Relaxed structures from a DFT study of these cases, among others:
- a bilayer of WSSe (S-W-Se from the bottom) on MoSe2 in AbA BcB stacking; sites lettered from the bottom, anions in capitals, strained to a common lattice
- a bilayer of WSSe (S-W-Se from the bottom) on MoSe2 in AbA CaC stacking; sites lettered from the bottom, anions in capitals, strained to a common lattice
- a bilayer of WSSe (S-W-Se from the bottom) on MoSe2 midway between AbA BcB and AbA CaC stacking; sites lettered from the bottom, anions in capitals, strained to a common lattice
- a bilayer of WSSe (S-W-Se from the bottom) on MoSe2 in AbA AbA stacking; sites lettered from the bottom, anions in capitals, strained to a common lattice
- a bilayer of WSSe (S-W-Se from the bottom) on MoSe2 sliding from AbA BcB to AbA CaC stacking; sites lettered from the bottom, anions in capitals, strained to a common lattice
- a bilayer of WSSe (S-W-Se from the bottom) on MoSe2 with its upper layer shifted 1/6 of the cell's long diagonal from AbA AbA stacking; sites lettered from the bottom, anions in capitals, strained to a common lattice
- a bilayer of WSSe (S-W-Se from the bottom) on MoSe2 with its upper layer shifted 5/12 of the cell's long diagonal from AbA AbA stacking; sites lettered from the bottom, anions in capitals, strained to a common lattice
- a bilayer of WSSe (S-W-Se from the bottom) on MoSe2 with its upper layer shifted 7/12 of the cell's long diagonal from AbA AbA stacking; sites lettered from the bottom, anions in capitals, strained to a common lattice

They can include metastable forms, forms that only their symmetry keeps from distorting, and reference structures, such as a clean host or a free molecule. Many lattices were held, and may come from another functional.

A free-standing sheet (1 Mo, 1 S, 3 Se and 1 W atoms), relaxed in r2SCAN+rVV10:
6
Lattice="2.8291 -1.6334 0 2.8291 1.6334 0 0 0 24" pbc="T T F"
Se 0 0 6.821
Mo 1.886 0 8.494
Se 0 0 10.168
S 0 0 13.968
W 1.886 0 15.489
Se 0 0 17.179

A free-standing sheet (1 Mo, 1 S, 3 Se and 1 W atoms), relaxed in r2SCAN+rVV10 with the layers' lateral shift held:
6
Lattice="2.8291 -1.6334 0 2.8291 1.6334 0 0 0 24" pbc="T T F"
Se 0.003 0 6.957
Mo 1.886 0 8.63
Se 5.655 0 10.304
S 0.946 0 13.832
W 2.829 0 15.353
Se 0.941 0 17.043

A free-standing sheet (1 Mo, 1 S, 3 Se and 1 W atoms), relaxed in r2SCAN+rVV10:
6
Lattice="2.8291 -1.6334 0 2.8291 1.6334 0 0 0 24" pbc="T T F"
Se 0 0 7.138
Mo 1.886 0 8.81
Se 0 0 10.484
S 1.886 0 13.651
W 3.772 0 15.172
Se 1.886 0 16.862

A free-standing sheet (1 Mo, 1 S, 3 Se and 1 W atoms), relaxed in r2SCAN+rVV10 with the layers' lateral shift held:
6
Lattice="2.8291 -1.6334 0 2.8291 1.6334 0 0 0 24" pbc="T T F"
Se 5.657 0 7.108
Mo 1.886 0 8.78
Se 0.001 0 10.454
S 2.356 0 13.681
W 4.244 0 15.203
Se 2.359 0 16.892

A free-standing sheet (1 Mo, 1 S, 3 Se and 1 W atoms), relaxed in r2SCAN+rVV10 with the layers' lateral shift held:
6
Lattice="2.8291 -1.6334 0 2.8291 1.6334 0 0 0 24" pbc="T T F"
Se 0 0 7.074
Mo 1.886 0 8.747
Se 0 0 10.421
S 2.829 0 13.714
W 4.715 0 15.236
Se 2.829 0 16.925

A free-standing sheet (1 Mo, 1 S, 3 Se and 1 W atoms), relaxed in r2SCAN+rVV10 with the layers' lateral shift held:
6
Lattice="2.8291 -1.6334 0 2.8291 1.6334 0 0 0 24" pbc="T T F"
Se 0.001 0 7.099
Mo 1.886 0 8.772
Se 5.657 0 10.446
S 3.302 0 13.689
W 5.187 0 15.211
Se 3.299 0 16.9

A free-standing sheet (1 Mo, 1 S, 3 Se and 1 W atoms), relaxed in r2SCAN+rVV10:
6
Lattice="2.8291 -1.6334 0 2.8291 1.6334 0 0 0 24" pbc="T T F"
Se 0 0 7.123
Mo 1.886 0 8.796
Se 0 0 10.469
S 3.772 0 13.665
W 0 0 15.188
Se 3.772 0 16.877

A free-standing sheet (1 Mo, 1 S, 3 Se and 1 W atoms), relaxed in r2SCAN+rVV10 with the layers' lateral shift held:
6
Lattice="2.8291 -1.6334 0 2.8291 1.6334 0 0 0 24" pbc="T T F"
Se 5.656 0 6.955
Mo 1.886 0 8.628
Se 0.003 0 10.302
S 4.712 0 13.833
W 0.943 0 15.355
Se 4.718 0 17.045

A free-standing sheet (1 Mo, 1 S, 3 Se and 1 W atoms), relaxed in rev-vdW-DF2:
6
Lattice="2.8245 -1.6307 0 2.8245 1.6307 0 0 0 24" pbc="T T F"
Se 0 0 6.832
Mo 1.883 0 8.522
Se 0 0 10.214
S 0 0 13.922
W 1.883 0 15.458
Se 0 0 17.168

A free-standing sheet (1 Mo, 1 S, 3 Se and 1 W atoms), relaxed in rev-vdW-DF2 with the layers' lateral shift held:
6
Lattice="2.8245 -1.6307 0 2.8245 1.6307 0 0 0 24" pbc="T T F"
Se 0.003 0 6.959
Mo 1.883 0 8.648
Se 5.645 0 10.34
S 0.944 0 13.796
W 2.824 0 15.332
Se 0.939 0 17.041

A free-standing sheet (1 Mo, 1 S, 3 Se and 1 W atoms), relaxed in rev-vdW-DF2:
6
Lattice="2.8245 -1.6307 0 2.8245 1.6307 0 0 0 24" pbc="T T F"
Se 0 0 7.154
Mo 1.883 0 8.843
Se 0 0 10.535
S 1.883 0 13.601
W 3.766 0 15.137
Se 1.883 0 16.847

A free-standing sheet (1 Mo, 1 S, 3 Se and 1 W atoms), relaxed in rev-vdW-DF2 with the layers' lateral shift held:
6
Lattice="2.8245 -1.6307 0 2.8245 1.6307 0 0 0 24" pbc="T T F"
Se 5.647 0 7.117
Mo 1.883 0 8.806
Se 0.002 0 10.498
S 2.352 0 13.638
W 4.237 0 15.174
Se 2.355 0 16.884

A free-standing sheet (1 Mo, 1 S, 3 Se and 1 W atoms), relaxed in rev-vdW-DF2 with the layers' lateral shift held:
6
Lattice="2.8245 -1.6307 0 2.8245 1.6307 0 0 0 24" pbc="T T F"
Se 5.648 0 7.085
Mo 1.883 0 8.775
Se 0 0 10.466
S 2.825 0 13.669
W 4.708 0 15.205
Se 2.824 0 16.915

A free-standing sheet (1 Mo, 1 S, 3 Se and 1 W atoms), relaxed in rev-vdW-DF2 with the layers' lateral shift held:
6
Lattice="2.8245 -1.6307 0 2.8245 1.6307 0 0 0 24" pbc="T T F"
Se 0.001 0 7.104
Mo 1.883 0 8.794
Se 5.648 0 10.485
S 3.297 0 13.65
W 5.178 0 15.187
Se 3.294 0 16.896

A free-standing sheet (1 Mo, 1 S, 3 Se and 1 W atoms), relaxed in rev-vdW-DF2:
6
Lattice="2.8245 -1.6307 0 2.8245 1.6307 0 0 0 24" pbc="T T F"
Se 0 0 7.132
Mo 1.883 0 8.823
Se 0 0 10.513
S 3.766 0 13.622
W 0 0 15.158
Se 3.766 0 16.868

A free-standing sheet (1 Mo, 1 S, 3 Se and 1 W atoms), relaxed in rev-vdW-DF2 with the layers' lateral shift held:
6
Lattice="2.8245 -1.6307 0 2.8245 1.6307 0 0 0 24" pbc="T T F"
Se 5.646 0 6.955
Mo 1.883 0 8.645
Se 0.003 0 10.337
S 4.704 0 13.799
W 0.942 0 15.335
Se 4.71 0 17.044

A free-standing sheet (1 Mo, 1 S, 3 Se and 1 W atoms), relaxed in optB86b-vdW:
6
Lattice="2.8224 -1.6295 0 2.8224 1.6295 0 0 0 24" pbc="T T F"
Se 0 0 6.827
Mo 1.882 0 8.518
Se 0 0 10.21
S 0 0 13.925
W 1.882 0 15.462
Se 0 0 17.172

A free-standing sheet (1 Mo, 1 S, 3 Se and 1 W atoms), relaxed in optB86b-vdW with the layers' lateral shift held:
6
Lattice="2.8224 -1.6295 0 2.8224 1.6295 0 0 0 24" pbc="T T F"
Se 0.003 0 6.952
Mo 1.882 0 8.642
Se 5.641 0 10.335
S 0.944 0 13.801
W 2.822 0 15.338
Se 0.938 0 17.048

A free-standing sheet (1 Mo, 1 S, 3 Se and 1 W atoms), relaxed in optB86b-vdW:
6
Lattice="2.8224 -1.6295 0 2.8224 1.6295 0 0 0 24" pbc="T T F"
Se 0 0 7.144
Mo 1.882 0 8.834
Se 0 0 10.526
S 1.882 0 13.609
W 3.763 0 15.146
Se 1.882 0 16.857

A free-standing sheet (1 Mo, 1 S, 3 Se and 1 W atoms), relaxed in optB86b-vdW with the layers' lateral shift held:
6
Lattice="2.8224 -1.6295 0 2.8224 1.6295 0 0 0 24" pbc="T T F"
Se 5.643 0 7.108
Mo 1.882 0 8.799
Se 0.002 0 10.491
S 2.351 0 13.645
W 4.234 0 15.181
Se 2.353 0 16.892

A free-standing sheet (1 Mo, 1 S, 3 Se and 1 W atoms), relaxed in optB86b-vdW with the layers' lateral shift held:
6
Lattice="2.8224 -1.6295 0 2.8224 1.6295 0 0 0 24" pbc="T T F"
Se 5.644 0 7.076
Mo 1.882 0 8.766
Se 0 0 10.458
S 2.823 0 13.677
W 4.704 0 15.214
Se 2.822 0 16.924

A free-standing sheet (1 Mo, 1 S, 3 Se and 1 W atoms), relaxed in optB86b-vdW with the layers' lateral shift held:
6
Lattice="2.8224 -1.6295 0 2.8224 1.6295 0 0 0 24" pbc="T T F"
Se 0.001 0 7.096
Mo 1.882 0 8.786
Se 5.644 0 10.478
S 3.294 0 13.657
W 5.174 0 15.194
Se 3.292 0 16.904

A free-standing sheet (1 Mo, 1 S, 3 Se and 1 W atoms), relaxed in optB86b-vdW:
6
Lattice="2.8224 -1.6295 0 2.8224 1.6295 0 0 0 24" pbc="T T F"
Se 0 0 7.123
Mo 1.882 0 8.814
Se 0 0 10.505
S 3.763 0 13.63
W 0 0 15.167
Se 3.763 0 16.877

A free-standing sheet (1 Mo, 1 S, 3 Se and 1 W atoms), relaxed in optB86b-vdW with the layers' lateral shift held:
6
Lattice="2.8224 -1.6295 0 2.8224 1.6295 0 0 0 24" pbc="T T F"
Se 5.642 0 6.949
Mo 1.881 0 8.639
Se 0.003 0 10.332
S 4.701 0 13.804
W 0.941 0 15.341
Se 4.707 0 17.051

A free-standing sheet (1 Mo, 1 S, 3 Se and 1 W atoms), relaxed in LDA:
6
Lattice="2.7848 -1.6078 0 2.7848 1.6078 0 0 0 24" pbc="T T F"
Se 0 0 6.855
Mo 1.857 0 8.528
Se 0 0 10.202
S 0 0 13.927
W 1.857 0 15.45
Se 0 0 17.144

A free-standing sheet (1 Mo, 1 S, 3 Se and 1 W atoms), relaxed in LDA with the layers' lateral shift held:
6
Lattice="2.7848 -1.6078 0 2.7848 1.6078 0 0 0 24" pbc="T T F"
Se 0.003 0 7.003
Mo 1.857 0 8.676
Se 5.567 0 10.35
S 0.93 0 13.779
W 2.785 0 15.302
Se 0.926 0 16.997

A free-standing sheet (1 Mo, 1 S, 3 Se and 1 W atoms), relaxed in LDA:
6
Lattice="2.7848 -1.6078 0 2.7848 1.6078 0 0 0 24" pbc="T T F"
Se 0 0 7.247
Mo 1.857 0 8.919
Se 0 0 10.594
S 1.857 0 13.535
W 3.713 0 15.058
Se 1.857 0 16.753

A free-standing sheet (1 Mo, 1 S, 3 Se and 1 W atoms), relaxed in LDA with the layers' lateral shift held:
6
Lattice="2.7848 -1.6078 0 2.7848 1.6078 0 0 0 24" pbc="T T F"
Se 5.568 0 7.202
Mo 1.857 0 8.874
Se 0.002 0 10.549
S 2.32 0 13.58
W 4.177 0 15.104
Se 2.322 0 16.799

A free-standing sheet (1 Mo, 1 S, 3 Se and 1 W atoms), relaxed in LDA with the layers' lateral shift held:
6
Lattice="2.7848 -1.6078 0 2.7848 1.6078 0 0 0 24" pbc="T T F"
Se 5.569 0 7.161
Mo 1.857 0 8.833
Se 0.001 0 10.508
S 2.785 0 13.621
W 4.641 0 15.145
Se 2.784 0 16.839

A free-standing sheet (1 Mo, 1 S, 3 Se and 1 W atoms), relaxed in LDA with the layers' lateral shift held:
6
Lattice="2.7848 -1.6078 0 2.7848 1.6078 0 0 0 24" pbc="T T F"
Se 0.001 0 7.184
Mo 1.857 0 8.857
Se 5.569 0 10.531
S 3.251 0 13.598
W 5.105 0 15.122
Se 3.247 0 16.816

A free-standing sheet (1 Mo, 1 S, 3 Se and 1 W atoms), relaxed in LDA:
6
Lattice="2.7848 -1.6078 0 2.7848 1.6078 0 0 0 24" pbc="T T F"
Se 0 0 7.219
Mo 1.857 0 8.892
Se 0 0 10.566
S 3.713 0 13.562
W 0 0 15.087
Se 3.713 0 16.781

A free-standing sheet (1 Mo, 1 S, 3 Se and 1 W atoms), relaxed in LDA with the layers' lateral shift held:
6
Lattice="2.7848 -1.6078 0 2.7848 1.6078 0 0 0 24" pbc="T T F"
Se 5.567 0 7
Mo 1.856 0 8.672
Se 0.002 0 10.347
S 4.639 0 13.783
W 0.928 0 15.306
Se 4.644 0 17

A free-standing sheet (1 Mo, 1 S, 3 Se and 1 W atoms), relaxed in r2SCAN+rVV10 with the layers' lateral shift held:
6
Lattice="2.8291 -1.6334 0 2.8291 1.6334 0 0 0 24" pbc="T T F"
Se 2.829 1.63 7.03
Mo 1.886 0 8.703
Se 2.829 -1.629 10.377
S 2.829 0.405 13.758
W 4.715 0.409 15.28
Se 2.829 0.412 16.97
